Relaxed surfaces of Y7Ir6 (R-3m)

Miller indices refer to the conventional cell with roughly a = 4.8 Å, c = 41.4 Å. A slab's termination, or an adsorbate's site, needn't be the most stable one. Unless it was free, the lattice is the bulk crystal's, which may come from another functional.

A (0001) slab (6 Ir and 7 Y atoms), relaxed in r2SCAN:
13
Lattice="4.8141 0 0 -2.4071 4.1692 0 0 0 27.1468" pbc="T T F"
Y 0 0 7.707
Ir 2.407 1.39 8.697
Y 0 2.779 9.613
Ir 0 0 10.553
Y 2.407 1.39 11.587
Ir 0 2.779 12.585
Y 0 0 13.573
Ir 2.407 1.39 14.562
Y 0 2.779 15.56
Ir 0 0 16.593
Y 2.407 1.39 17.534
Ir 0 2.779 18.45
Y 0 0 19.439

A (21-31) slab (42 Ir and 49 Y atoms), relaxed in r2SCAN:
91
Lattice="12.737 0 0 2.7294 13.7893 0 0 0 26.1004" pbc="T T F"
Y 7.196 10.191 7.699
Y 7.277 4.576 7.989
Ir 7.619 7.408 8.039
Y 10.087 12.565 8.082
Ir 7.62 1.628 8.17
Y 10.165 6.6 8.27
Ir 9.862 9.703 8.399
Y 10.103 0.848 8.533
Ir 9.969 3.723 8.692
Y 12.714 8.816 8.72
Ir 12.708 11.771 8.92
Y 12.753 3.096 9.001
Ir 12.819 5.927 9.121
Y 2.706 10.778 9.201
Y 2.807 4.986 9.37
Ir 2.621 7.966 9.503
Y 5.419 1.228 9.723
Ir 2.635 2.024 9.744
Y 5.43 7.09 9.703
Y 5.499 12.915 9.696
Ir 5.444 10.042 9.814
Ir 8.109 11.842 10.046
Ir 5.511 4.107 10.071
Ir 8.203 5.829 10.442
Y 8.231 8.8 10.429
Y 8.233 2.796 10.687
Y 10.895 10.836 10.832
Ir 10.959 7.908 10.871
Y 10.925 4.969 11.086
Ir 10.969 1.994 11.151
Ir 13.635 9.931 11.318
Y 13.614 12.883 11.31
Ir 0.956 4.032 11.549
Y 13.666 6.993 11.53
Y 0.869 1.091 11.707
Ir 3.629 11.925 11.728
Ir 3.665 5.983 11.934
Y 3.607 8.974 11.94
Y 3.656 3.043 12.124
Y 6.363 10.974 12.345
Ir 6.329 8.002 12.422
Y 6.376 5.078 12.554
Y 9.052 13.041 12.57
Ir 6.385 2.082 12.702
Ir 9.08 10.037 12.931
Y 9.098 7.045 13.05
Ir 9.116 4.052 13.169
Ir 11.811 12.008 13.398
Y 9.144 1.049 13.53
Y 11.819 9.012 13.547
Ir 11.867 6.088 13.678
Y 11.832 3.116 13.755
Y 14.54 11.046 13.977
Y 1.852 5.115 14.16
Ir 1.794 8.107 14.167
Ir 1.83 2.165 14.373
Y 4.589 12.999 14.394
Y 4.529 7.097 14.57
Ir 4.503 10.057 14.552
Y 4.582 1.206 14.79
Ir 4.561 4.159 14.782
Ir 7.227 12.095 14.949
Y 7.271 9.12 15.015
Ir 7.237 6.181 15.229
Y 7.301 3.253 15.269
Y 9.963 11.293 15.413
Y 9.964 5.29 15.671
Ir 9.992 8.261 15.659
Ir 12.685 9.982 16.03
Ir 10.087 2.248 16.054
Ir 12.752 4.048 16.286
Y 12.697 1.175 16.404
Y 12.765 6.999 16.398
Ir 2.823 12.065 16.356
Y 12.777 12.862 16.377
Ir 2.837 6.123 16.598
Y 2.651 9.103 16.73
Y 2.753 3.312 16.9
Ir 5.376 8.163 16.98
Y 5.443 10.993 17.099
Ir 5.488 2.318 17.18
Y 5.482 5.274 17.381
Ir 8.227 10.366 17.409
Y 8.093 13.241 17.568
Ir 8.334 4.386 17.701
Y 8.031 7.489 17.831
Ir 10.576 12.461 17.931
Y 8.109 1.524 18.018
Ir 10.577 6.681 18.061
Y 10.918 9.513 18.111
Y 11 3.898 18.401

A (1 2 -3 11) slab (42 Ir and 49 Y atoms), relaxed in r2SCAN:
91
Lattice="12.737 0 0 -4.5489 14.9417 0 0 0 25.2509" pbc="T T F"
Y 4.337 9.616 7.836
Y 9.697 7.256 7.908
Ir 7.048 8.787 8.004
Y 2.581 5.153 8.088
Ir -0.253 6.585 8.184
Y 8.08 2.83 8.252
Ir 5.279 4.154 8.407
Y 0.817 0.685 8.512
Ir 10.717 1.802 8.655
Y 7.072 11.388 8.833
Y 1.661 13.324 8.755
Y 0.013 9.108 8.915
Ir -1.113 14.53 8.97
Y 5.6 6.709 9.148
Ir 4.315 12.049 9.069
Y 11.075 4.436 9.294
Ir 2.689 7.866 9.263
Ir 8.277 5.509 9.383
Y 3.747 2.231 9.613
Ir 1.046 3.388 9.65
Y 4.616 14.868 9.846
Ir 6.477 1.059 9.853
Ir 7.392 13.895 10.114
Y -2.685 12.713 10.157
Ir 0.013 11.651 10.381
Ir -1.874 7.324 10.54
Y 8.086 8.502 10.577
Y 2.585 10.517 10.563
Ir 3.602 5.058 10.762
Y 0.862 6.222 10.773
Y 6.367 3.874 10.943
Ir 9.073 2.779 10.954
Y 11.825 1.684 11.184
Ir 1.78 0.564 11.251
Ir 2.67 13.28 11.482
Y -0.006 14.406 11.489
Ir 8.16 11.089 11.696
Y 5.423 12.137 11.668
Y -1.775 9.915 11.768
Y 3.708 7.698 11.921
Y 9.165 5.517 12.047
Ir 6.371 6.64 11.999
Ir -0.892 4.446 12.246
Y 1.838 3.305 12.365
Ir 4.555 2.218 12.534
Y 7.278 1.073 12.625
Ir 5.453 14.869 12.717
Y 8.169 13.782 12.886
Ir -1.838 12.641 13.004
Y 0.843 11.57 13.204
Y 6.299 9.389 13.33
Ir 3.637 10.447 13.252
Y -0.954 7.172 13.483
Y 4.584 4.95 13.583
Ir 1.847 5.998 13.555
Y 10.014 2.681 13.762
Ir 7.338 3.807 13.769
Ir 0.04 1.581 14
Y 2.731 0.461 14.067
Y 3.641 13.213 14.308
Ir 0.935 14.308 14.297
Y 9.146 10.865 14.478
Ir 6.405 12.029 14.489
Y 7.423 6.57 14.688
Y 1.922 8.585 14.674
Ir -0.855 9.762 14.711
Ir 9.995 5.436 14.87
Ir 2.615 3.192 15.137
Y -0.045 4.374 15.094
Ir 8.08 1.086 15.398
Y 5.392 2.219 15.405
Ir -3.776 13.699 15.6
Y 6.261 14.856 15.638
Ir 1.731 11.578 15.868
Ir 7.319 9.221 15.988
Y -1.067 12.651 15.957
Y 4.407 10.378 16.103
Ir 5.692 5.038 16.182
Ir 11.12 2.557 16.281
Y 9.994 7.979 16.336
Y 2.935 5.699 16.418
Y 8.347 3.763 16.496
Ir 3.84 0.343 16.596
Y 1.003 1.46 16.739
Ir 4.729 12.933 16.844
Y 1.927 14.257 16.999
Ir -2.477 10.502 17.067
Ir 2.959 8.3 17.247
Y 7.427 11.934 17.163
Y 0.311 9.831 17.343
Y 5.671 7.471 17.415

A (11-20) slab (30 Ir and 35 Y atoms), relaxed in r2SCAN:
65
Lattice="8.3383 0 0 2.7794 13.7793 0 0 0 24.9283" pbc="T T F"
Y 5.484 1.06 7.587
Y 8.344 3.077 7.635
Y 2.819 4.931 7.611
Y 5.559 6.89 7.597
Y 8.299 8.848 7.611
Y 2.774 10.702 7.635
Y 5.634 12.719 7.587
Ir 2.818 1.9 7.849
Ir 5.615 3.91 7.831
Ir 8.377 5.907 7.824
Ir 2.741 7.872 7.824
Ir 5.502 9.87 7.831
Ir 8.3 11.879 7.849
Y 1.394 0.954 10.004
Ir 6.977 1.969 9.993
Ir 1.41 3.93 10.007
Ir 4.179 5.883 9.997
Ir 6.939 7.896 9.997
Ir 9.707 9.85 10.007
Ir 4.14 11.81 9.993
Y 9.724 12.826 10.004
Y 4.175 2.928 10.074
Y 6.957 4.939 10.077
Y 1.39 6.89 10.069
Y 4.161 8.84 10.077
Y 6.943 10.851 10.074
Y 5.577 0.969 12.464
Ir 2.786 1.929 12.464
Y 8.366 2.918 12.464
Ir 5.58 3.91 12.464
Y 2.794 4.918 12.464
Ir 8.349 5.887 12.464
Y 5.559 6.89 12.464
Ir 2.769 7.892 12.464
Y 8.324 8.862 12.464
Ir 5.538 9.869 12.464
Y 2.752 10.861 12.464
Ir 8.332 11.851 12.464
Y 5.541 12.81 12.464
Y 1.394 0.954 14.924
Ir 6.977 1.969 14.936
Y 4.175 2.928 14.854
Ir 1.41 3.93 14.921
Y 6.957 4.939 14.851
Ir 4.179 5.883 14.931
Y 1.39 6.89 14.859
Ir 6.939 7.896 14.931
Y 4.161 8.84 14.851
Ir 9.707 9.85 14.921
Y 6.943 10.851 14.854
Ir 4.14 11.81 14.936
Y 9.724 12.826 14.924
Ir 2.818 1.9 17.079
Ir 5.615 3.91 17.098
Ir 8.377 5.907 17.104
Ir 2.741 7.872 17.104
Ir 5.502 9.87 17.098
Ir 8.3 11.879 17.079
Y 5.484 1.06 17.341
Y 8.344 3.077 17.293
Y 2.819 4.931 17.318
Y 5.559 6.89 17.331
Y 8.299 8.848 17.318
Y 2.774 10.702 17.293
Y 5.634 12.719 17.341

A (12-35) slab (42 Ir and 49 Y atoms), relaxed in r2SCAN:
91
Lattice="12.737 0 0 -0.9098 14.0274 0 0 0 25.9125" pbc="T T F"
Y -0.211 8.737 7.757
Ir 6.155 4.088 7.963
Y 9.828 12.656 7.951
Y 8.147 2.321 8.178
Ir 2.424 7.956 8.183
Y 5.201 6.639 8.316
Ir -0.233 11.62 8.409
Y 2.671 10.552 8.479
Y 0.778 0.512 8.689
Ir 10.837 1.332 8.679
Ir 8.187 5.466 8.781
Y 10.897 4.445 8.886
Y 8.188 8.39 9.077
Ir 5.379 9.54 9.05
Y 5.622 12.373 9.283
Y 3.8 2.501 9.464
Ir 0.946 3.222 9.456
Ir 10.941 7.343 9.547
Y 1.002 6.158 9.72
Ir 8.185 11.325 9.859
Ir 6.45 1.204 10.078
Y 10.858 10.283 10.182
Ir 3.701 5.239 10.27
Ir 0.828 9.166 10.372
Y 9.12 0.116 10.492
Y 6.445 4.193 10.632
Ir 9.157 3.075 10.818
Y 3.598 8.16 10.771
Y 0.9 12.096 10.919
Ir 6.362 7.133 11.001
Y 11.833 2.038 11.215
Ir 3.627 11.071 11.198
Ir 1.89 0.946 11.383
Y 9.107 5.997 11.396
Ir 11.831 4.899 11.635
Y 6.324 9.994 11.675
Y 3.685 13.885 11.738
Ir 9.027 8.871 11.899
Y 1.848 3.824 12.066
Ir 4.549 2.741 12.318
Y 11.821 7.765 12.259
Ir 1.767 6.737 12.526
Y 9.082 11.753 12.65
Y 7.294 1.706 12.787
Ir 11.81 10.724 12.787
Y 4.549 5.686 12.956
Ir 10.025 0.649 13.126
Y 1.804 9.666 13.126
Y 11.843 13.646 13.263
Ir 7.331 4.635 13.387
Ir 4.549 8.631 13.594
Y 10.014 3.607 13.654
Y 7.25 7.548 13.846
Ir 0.071 2.501 14.013
Y 2.773 1.378 14.238
Y 4.503 11.515 14.175
Ir 10.004 6.473 14.277
Y -0.009 5.375 14.516
Ir 7.207 10.426 14.53
Ir 5.47 0.301 14.714
Y 10.002 9.334 14.697
Ir 2.736 4.239 14.911
Y 7.288 13.303 14.994
Y 5.499 3.212 15.141
Ir -0.059 8.298 15.095
Y 2.652 7.179 15.281
Y -0.022 11.256 15.421
Ir 8.27 2.207 15.54
Ir 5.396 6.133 15.642
Y 10.976 1.089 15.731
Ir 2.648 10.168 15.835
Ir 0.913 0.048 16.053
Y 8.096 5.214 16.192
Ir 10.894 4.029 16.365
Y 5.298 8.871 16.448
Ir 8.152 8.15 16.457
Y 2.566 13.027 16.63
Y 0.91 2.982 16.835
Ir 3.719 1.832 16.862
Y 10.938 6.927 17.027
Ir 0.911 5.906 17.131
Ir 10.998 10.04 17.234
Y 8.32 10.86 17.223
Y 6.426 0.82 17.433
Ir 8.422 13.78 17.503
Y 3.897 4.733 17.596
Ir 6.674 3.416 17.729
Y 0.951 9.051 17.734
Ir 2.943 7.284 17.95
Y 11.097 12.744 17.961
Y 9.309 2.635 18.156

A (01-12) slab (36 Ir and 42 Y atoms), relaxed in r2SCAN:
78
Lattice="9.6283 0 0 0 14.0569 0 0 0 27.5605" pbc="T T F"
Y 9.623 5.997 7.772
Y 2.359 2.026 8.328
Y 7.261 2.008 8.336
Ir 9.624 8.675 8.517
Ir 4.842 9.645 8.592
Y 4.793 12.221 8.623
Y 0 11.907 8.767
Ir 2.225 4.849 8.961
Ir 7.399 4.842 8.975
Y 7.025 7.847 9.238
Y 2.602 7.869 9.233
Ir 9.624 0.755 9.509
Ir 4.805 0.924 9.471
Y 4.81 3.941 9.823
Ir 2.419 10.838 9.933
Ir 7.211 10.833 9.936
Y 9.626 3.662 10.119
Ir 9.624 6.627 10.561
Y 2.396 13.612 10.572
Y 7.221 13.583 10.59
Ir 4.812 6.728 10.728
Ir 2.456 2.463 11.123
Ir 7.165 2.451 11.108
Y 9.617 9.497 11.091
Y 4.821 9.644 11.231
Y 2.405 5.405 11.72
Y 7.22 5.405 11.739
Y 4.807 1.271 12.29
Ir 2.411 8.28 12.259
Ir 7.214 8.291 12.265
Y -0.001 1.19 12.363
Ir 4.805 4.125 12.849
Y 2.338 11.172 12.84
Ir 0.007 4.13 12.947
Y 7.286 11.173 12.924
Y 4.826 7.048 13.515
Y 9.618 7.042 13.475
Ir 7.222 14.019 13.472
Ir 2.401 14.052 13.506
Y 7.209 2.887 14.046
Y 2.418 2.893 14.085
Ir 0.007 9.94 14.054
Ir 4.813 9.973 14.088
Ir 2.4 5.805 14.613
Y 4.749 12.819 14.637
Ir 7.23 5.81 14.712
Y 0.069 12.82 14.721
Y 2.408 8.745 15.197
Ir 4.822 1.644 15.295
Ir 9.624 1.655 15.301
Y 7.229 8.664 15.271
Y 0.002 4.53 15.841
Y 4.815 4.53 15.822
Y 7.214 0.291 16.33
Ir 9.58 7.472 16.438
Y 2.419 0.438 16.47
Ir 4.871 7.484 16.452
Ir 7.223 3.207 16.832
Ir 2.411 3.309 17
Y 0.011 10.38 16.989
Y 4.814 10.409 16.971
Y 2.409 6.273 17.442
Ir 4.824 13.159 17.624
Ir 9.616 13.154 17.627
Y 7.225 5.994 17.738
Ir 7.23 9.011 18.09
Ir 2.411 9.18 18.052
Y 5.01 2.088 18.323
Y 9.433 2.066 18.327
Ir 0.182 5.086 18.599
Ir 4.636 5.093 18.585
Y 2.407 12.085 18.793
Y 7.242 11.771 18.938
Ir 7.194 0.291 18.968
Ir 2.412 1.26 19.044
Y 0.048 7.909 19.232
Y 4.775 7.927 19.224
Y 2.412 3.938 19.788

A (11-23) slab (30 Ir and 35 Y atoms), relaxed in r2SCAN with the first 24 atoms held:
65
Lattice="8.3383 0 0 -1.3897 13.988 0 0 0 26.9905" pbc="T T F"
Y 6.949 10.287 11.389
Ir 4.169 11.233 11.554
Y 1.39 12.208 11.724
Y 5.559 0.123 12.057
Ir 2.779 1.098 12.227
Y 0 2.044 12.392
Ir 5.559 3.034 12.565
Y 2.779 4.014 12.737
Ir 0 4.972 12.904
Y 5.559 5.958 13.076
Ir 2.779 6.945 13.248
Y 0 7.903 13.416
Ir 5.559 8.882 13.587
Y 2.779 9.873 13.76
Ir 0 10.819 13.925
Y 5.559 11.794 14.095
Y 0 13.697 14.428
Ir 6.949 0.684 14.598
Y 4.169 1.63 14.763
Ir 1.39 2.62 14.937
Y 6.949 3.6 15.108
Ir 4.169 4.558 15.275
Y 1.39 5.544 15.447
Ir 6.949 6.531 15.62
Y 7.822 3.05 7.728
Y 2.6 4.995 7.977
Ir 5.341 4.261 8.147
Y 5.456 6.973 8.273
Ir -0.133 5.766 8.355
Y -0.031 8.732 8.63
Ir 2.693 7.795 8.725
Ir 5.506 9.796 9.035
Y 2.775 10.605 9.006
Y 5.652 12.597 9.263
Ir -0.018 11.661 9.395
Y 1.395 0.538 9.699
Ir 7.072 1.477 9.936
Y 4.258 2.508 9.935
Ir 1.381 3.401 10.019
Y 6.919 4.509 10.467
Ir 4.118 5.422 10.523
Y 1.36 6.373 10.737
Ir 6.934 7.42 10.826
Y 4.157 8.317 11.082
Ir 1.372 9.303 11.172
Y 4.181 7.469 15.743
Ir 1.412 8.446 15.977
Y 6.994 9.431 16.074
Ir 4.229 10.405 16.356
Y 1.506 11.387 16.358
Ir 2.748 0.282 16.892
Ir 5.451 2.303 17.123
Y 4.201 13.322 17.052
Y -0.086 1.294 17.227
Y 2.736 3.198 17.533
Ir -0.016 4.242 17.468
Ir 2.773 6.158 17.804
Y 5.545 5.112 17.862
Ir 5.571 8.039 18.097
Y 0.001 7.05 18.189
Ir 0.192 10.07 18.358
Y 2.865 8.946 18.46
Y 5.901 10.813 18.871
Y 0.246 12.856 19.022
Ir 5.986 13.516 19.166

A (11-29) slab (30 Ir and 35 Y atoms), relaxed in r2SCAN:
65
Lattice="8.3383 0 0 -1.3897 15.5569 0 0 0 27.5173" pbc="T T F"
Y 7.733 2.957 7.721
Ir 5.285 3.828 8.557
Y 2.582 4.598 8.567
Y -0.357 15.492 8.927
Ir -0.103 5.199 9.24
Ir 6.93 0.902 9.493
Y 5.507 6.374 9.494
Y 4.112 1.616 9.622
Ir 3.919 11.644 9.879
Ir 1.301 2.423 10.021
Ir 2.77 6.847 10.181
Y 1.35 12.33 10.345
Y 0.065 7.916 10.416
Y 4.155 14.244 10.72
Y 6.883 3.378 10.856
Ir 4.102 4.166 11.174
Ir 5.773 8.661 11.17
Y 2.97 9.472 11.208
Ir 1.278 15.032 11.223
Y 1.359 5.001 11.702
Ir 0.06 10.432 11.915
Y 8.287 0.421 11.962
Y 5.491 11.383 12.11
Ir 6.987 6.005 12.163
Ir 5.464 1.222 12.273
Y 4.236 6.725 12.619
Y 2.763 2.093 12.734
Ir 1.394 7.624 13.007
Y -0.181 13.051 13.24
Ir -0.008 3.018 13.332
Ir 5.489 13.94 13.529
Y 7.013 8.575 13.666
Y 5.559 3.868 13.759
Y 2.715 14.717 13.851
Ir 4.24 9.353 13.988
Ir 2.787 4.718 14.185
Y 1.571 10.242 14.277
Ir 1.385 0.112 14.51
Y 0.017 5.642 14.784
Y 6.882 1.011 14.898
Ir 5.653 6.514 15.244
Ir 4.131 1.73 15.354
Y 4.237 11.909 15.407
Y 2.831 7.314 15.555
Ir 1.33 12.861 15.602
Y 1.42 2.735 15.816
Ir 7.015 3.57 16.343
Ir 0.112 8.261 16.294
Y 6.758 13.821 16.309
Ir 3.955 14.631 16.347
Y 4.235 4.357 16.661
Y 5.573 9.048 16.797
Y 1.325 15.377 17.101
Y 0.04 10.963 17.173
Ir 0.01 0.888 17.336
Ir 1.479 5.313 17.496
Ir 5.809 11.649 17.638
Y 7.005 6.12 17.896
Y 5.611 1.362 18.023
Ir 4.188 6.834 18.024
Ir 2.883 2.537 18.278
Y 1.746 7.801 18.59
Y 0.197 3.138 18.95
Ir 5.833 3.907 18.96
Y 3.385 4.779 19.796

A (10-11) slab (18 Ir and 21 Y atoms), relaxed in r2SCAN:
39
Lattice="4.8141 0 0 -2.4071 13.8492 0 0 0 27.1591" pbc="T T F"
Y 0 10.008 7.645
Y 0 4.427 8.329
Ir 0 7.321 8.252
Ir 0 1.59 8.818
Y 2.407 12.592 8.813
Ir 2.407 9.74 9.126
Y 2.407 6.73 9.353
Ir 2.407 3.847 9.798
Y 2.407 0.924 9.88
Ir 0 11.7 10.12
Y 0 8.747 10.67
Ir 0 5.776 10.911
Y 0 2.828 11.305
Y 2.407 10.914 11.751
Ir 2.407 7.963 12.094
Y 2.407 5.016 12.393
Ir 2.407 2.064 12.782
Y 0 13.048 12.862
Ir 0 10.105 13.241
Y 0 7.134 13.58
Ir 0 4.162 13.918
Y 0 1.22 14.297
Ir 2.407 12.204 14.377
Y 2.407 9.251 14.766
Ir 2.407 6.305 15.065
Y 2.407 3.354 15.408
Y 0 11.44 15.855
Ir 0 8.492 16.248
Y 0 5.521 16.49
Ir 0 2.568 17.04
Y 2.407 13.343 17.28
Ir 2.407 10.421 17.361
Y 2.407 7.538 17.806
Ir 2.407 4.528 18.034
Y 2.407 1.676 18.346
Ir 0 12.678 18.341
Y 0 9.841 18.83
Ir 0 6.946 18.907
Y 0 4.26 19.514

A (12-32) slab (42 Ir and 49 Y atoms), relaxed in r2SCAN with the first 32 atoms held:
91
Lattice="12.737 0 0 -5.4587 13.8193 0 0 0 26.077" pbc="T T F"
Ir -0.91 5.512 11.24
Y -3.639 12.457 11.243
Ir 1.82 1.55 11.465
Y -0.91 8.478 11.466
Y 1.82 4.503 11.69
Ir -0.91 11.43 11.691
Y 4.549 0.524 11.913
Ir 1.82 7.469 11.916
Ir 4.549 3.471 12.138
Y 1.82 10.433 12.142
Y 4.549 6.431 12.364
Y 7.278 2.428 12.585
Ir 4.549 9.39 12.589
Ir 7.278 5.392 12.811
Y 4.549 12.337 12.814
Ir 10.008 1.431 13.036
Y 7.278 8.358 13.037
Y 10.008 4.383 13.261
Ir 7.278 11.311 13.263
Y 0 0.404 13.485
Ir -2.729 7.349 13.487
Ir 0 3.351 13.709
Y -2.729 10.313 13.713
Y 0 6.311 13.935
Y 2.729 2.308 14.157
Ir 0 9.27 14.161
Ir 2.729 5.272 14.383
Y 0 12.217 14.385
Ir 5.459 1.311 14.607
Y 2.729 8.239 14.609
Y 5.459 4.263 14.832
Ir 2.729 11.191 14.834
Y 5.449 6.645 7.765
Y 8.128 2.734 8.013
Y 5.326 12.52 8.069
Ir 5.654 9.443 8.158
Ir 8.112 5.618 8.308
Y 8.23 8.579 8.259
Ir 10.8 1.662 8.536
Y -1.811 4.723 8.505
Y 0.735 0.791 8.747
Ir 8.031 11.724 8.746
Ir -1.814 7.677 8.955
Y -1.84 10.539 9
Ir 0.926 3.682 9.185
Y 0.93 6.68 9.188
Y 3.669 2.821 9.415
Ir 0.801 9.72 9.611
Y 1.022 12.566 9.584
Ir 3.686 5.718 9.722
Y 3.597 8.701 9.824
Ir 6.415 1.66 9.986
Y 6.385 4.615 10.205
Ir 3.633 11.593 10.162
Ir 6.365 7.565 10.335
Y 9.135 0.615 10.413
Ir 9.122 3.582 10.518
Y 6.397 10.528 10.608
Y 9.108 6.534 10.802
Ir -3.626 9.491 10.949
Y -0.916 2.581 11.035
Y 8.152 0.288 15.135
Ir 5.427 7.232 15.121
Ir 8.199 3.283 15.35
Y 5.462 10.179 15.254
Y 8.164 6.242 15.482
Y 10.895 2.138 15.643
Ir 8.187 9.179 15.729
Y -4.538 12.135 15.844
Ir -1.82 5.085 15.851
Ir 0.95 1.171 16.151
Y -1.79 7.957 16.284
Ir -1.846 11.042 16.298
Ir 0.993 7.084 16.451
Y 0.834 4.105 16.566
Y 3.562 0.198 16.7
Ir 3.701 3.051 16.673
Y 0.878 9.958 16.852
Y 3.639 6.031 17.093
Ir 3.578 9.099 17.109
Y 6.458 2.298 17.355
Ir 6.471 5.122 17.355
Ir 9.243 1.061 17.569
Y 3.796 11.987 17.569
Ir 6.485 11.084 17.724
Y 6.263 8.121 17.807
Y 9.309 4.263 17.957
Ir 8.836 7.356 17.98
Ir 11.626 2.733 18.129
Y 12.053 0.11 18.252
Y -3.615 10.09 18.276

A (21-34) slab (42 Ir and 49 Y atoms), relaxed in r2SCAN:
91
Lattice="12.737 0 0 -1.8196 13.9386 0 0 0 26.8832" pbc="T T F"
Y 6.544 11.279 7.745
Y 3.44 9.347 7.755
Ir 4.049 6.702 8.453
Ir 6.157 8.805 8.463
Y 3.636 3.932 8.675
Y 6.588 5.824 8.726
Ir 9.098 10.856 8.797
Y 9.069 8.093 8.913
Y -0.921 10.113 9.142
Ir 3.862 1.119 9.233
Y 1.875 12.318 9.433
Y 6.39 0.344 9.512
Ir 6.361 3.134 9.494
Ir 9.213 5.277 9.693
Ir 11.732 7.386 9.811
Ir 1.803 9.503 9.915
Ir 4.539 11.3 9.862
Y 9.155 2.442 9.964
Y 11.93 4.419 10.088
Y 1.783 6.582 10.118
Y 4.561 8.377 10.667
Y 9.828 12.648 10.743
Ir 1.886 3.676 10.846
Y 7.239 10.387 10.798
Y 1.69 0.785 10.904
Ir 11.716 1.621 10.878
Ir 4.576 5.43 10.996
Ir 7.31 7.506 11.174
Ir 9.981 9.62 11.357
Ir -0.09 11.697 11.44
Y 4.565 2.497 11.57
Y 7.31 4.643 11.74
Y 10.038 6.706 11.935
Ir 7.34 1.7 12.129
Y -0.055 8.751 12.101
Y 2.706 10.781 12.294
Ir 10.077 3.754 12.368
Y 5.438 12.815 12.407
Ir 0.039 5.762 12.484
Ir 2.674 7.854 12.715
Y 10.025 0.825 12.985
Ir 5.427 9.905 12.989
Ir 8.16 11.915 13.126
Y 0.057 2.847 13.151
Y 2.733 4.972 13.187
Y 5.459 6.969 13.442
Y 8.184 8.967 13.697
Y 10.86 11.091 13.732
Ir 2.757 2.024 13.757
Ir 5.49 4.034 13.894
Y 0.893 13.114 13.898
Ir 8.243 6.084 14.169
Ir 10.878 8.177 14.4
Y 5.479 1.123 14.476
Ir 0.84 10.184 14.515
Y 8.212 3.158 14.589
Y 10.973 5.188 14.782
Ir 3.577 12.238 14.754
Y 0.88 7.232 14.949
Y 3.607 9.295 15.143
Y 6.352 11.441 15.313
Ir 11.007 2.241 15.443
Ir 0.936 4.318 15.526
Ir 3.608 6.433 15.71
Ir 6.342 8.508 15.888
Ir 9.032 10.263 16.037
Ir -0.799 12.318 16.006
Y 9.228 13.154 15.979
Y 1.089 1.29 16.14
Y 3.678 3.552 16.085
Y 6.356 5.562 16.216
Y 9.135 7.356 16.765
Y -1.012 9.52 16.795
Y 1.763 11.496 16.919
Ir 6.379 2.639 17.021
Ir 9.115 4.436 16.968
Ir -0.814 6.552 17.073
Ir 1.704 8.662 17.191
Ir 4.556 10.805 17.389
Y 4.528 13.595 17.371
Y 9.042 1.621 17.451
Y 11.838 3.826 17.742
Ir 7.056 12.82 17.65
Y 1.849 5.846 17.97
Ir 1.819 3.082 18.086
Y 4.33 8.115 18.157
Y 7.281 10.007 18.209
Ir 4.761 5.134 18.421
Ir 6.869 7.237 18.431
Y 4.374 2.66 19.138
Y 7.478 4.592 19.128

A (12-32) slab (42 Ir and 49 Y atoms), relaxed in r2SCAN with the first 34 atoms held:
91
Lattice="12.737 0 0 -5.4587 13.8193 0 0 0 26.3026" pbc="T T F"
Ir 6.368 1.67 11.243
Y 3.639 8.598 11.245
Y 6.368 4.622 11.468
Ir 3.639 11.55 11.47
Y 9.098 0.644 11.692
Ir 6.368 7.589 11.694
Ir 9.098 3.591 11.916
Y 6.368 10.553 11.92
Y 9.098 6.55 12.142
Y -0.91 2.548 12.364
Ir -3.639 9.51 12.368
Ir -0.91 5.512 12.59
Y -3.639 12.457 12.592
Ir 1.82 1.55 12.814
Y -0.91 8.478 12.816
Y 1.82 4.503 13.04
Ir -0.91 11.43 13.041
Y 4.549 0.524 13.263
Ir 1.82 7.469 13.266
Ir 4.549 3.471 13.488
Y 1.82 10.433 13.492
Y 4.549 6.431 13.713
Y 7.278 2.428 13.935
Ir 4.549 9.39 13.939
Ir 7.278 5.392 14.161
Y 4.549 12.337 14.164
Ir 10.008 1.431 14.386
Y 7.278 8.358 14.387
Y 10.008 4.383 14.611
Ir 7.278 11.311 14.612
Y 0 0.404 14.834
Ir -2.729 7.349 14.837
Ir 0 3.351 15.059
Y -2.729 10.313 15.063
Y -0.031 2.79 7.803
Y -2.864 12.79 7.94
Ir 0.274 5.546 8.106
Y -0.145 8.623 8.167
Y 2.839 4.746 8.273
Ir 2.619 1.738 8.362
Y 5.317 0.947 8.498
Ir -0.187 11.822 8.513
Ir 2.576 7.749 8.712
Y 2.695 10.53 8.719
Ir 5.522 3.781 8.961
Y 5.456 6.842 8.975
Y 8.234 2.918 9.228
Ir 5.43 9.822 9.397
Y 5.52 12.677 9.35
Ir 8.098 5.812 9.623
Y 8.232 8.743 9.6
Ir 10.944 1.83 9.771
Y -1.844 4.922 9.79
Ir -4.56 11.694 9.938
Y 0.882 0.738 10.24
Ir -1.808 7.816 10.204
Ir 0.911 3.679 10.336
Y -1.811 10.697 10.4
Y 0.937 6.612 10.618
Ir 0.889 9.586 10.714
Y 3.635 2.678 10.828
Ir 3.674 5.632 10.952
Y 0.916 12.567 10.965
Y -0.006 6.321 15.277
Y 2.709 2.327 15.456
Ir -0.049 9.292 15.559
Y -0.023 12.256 15.642
Ir 2.763 5.271 15.74
Ir 5.476 1.258 15.912
Y 2.681 8.227 15.865
Ir 2.69 11.227 16.098
Y 5.535 4.134 16.233
Ir 5.488 7.087 16.331
Y 8.1 0.288 16.485
Ir 8.331 3.156 16.473
Y 5.36 9.946 16.774
Y 8.204 6.168 16.897
Ir 8.161 9.184 16.894
Y 10.966 2.336 17.076
Ir -1.758 5.203 17.149
Ir 1.043 1.159 17.319
Y -4.447 12.07 17.339
Ir -1.776 11.254 17.534
Y -1.814 8.153 17.561
Y 0.909 4.282 17.816
Ir 0.938 7.196 17.817
Ir 3.485 3.339 17.901
Y 3.758 0.327 17.992
Y 0.922 10.314 18.119
Y 3.803 6.144 18.345
Ir 2.998 8.749 18.483
